Relaxed crystal structures

In2V2O7 (I41md), relaxed in r2SCAN+U:
{"group": "I4_1md", "cell": {"a": 6.976, "c": 9.833}, "sites": [["In", "8b", 0, 0.2488, 0.625], ["V", "8b", 0, 0.2539, 0.1268], ["O", "4a", 0, 0, 0.5], ["O", "4a", 0, 0, 0.2125], ["O", "4a", 0, 0, 0.7916], ["O", "16c", 0.2012, 0.211, 0.9854]]}
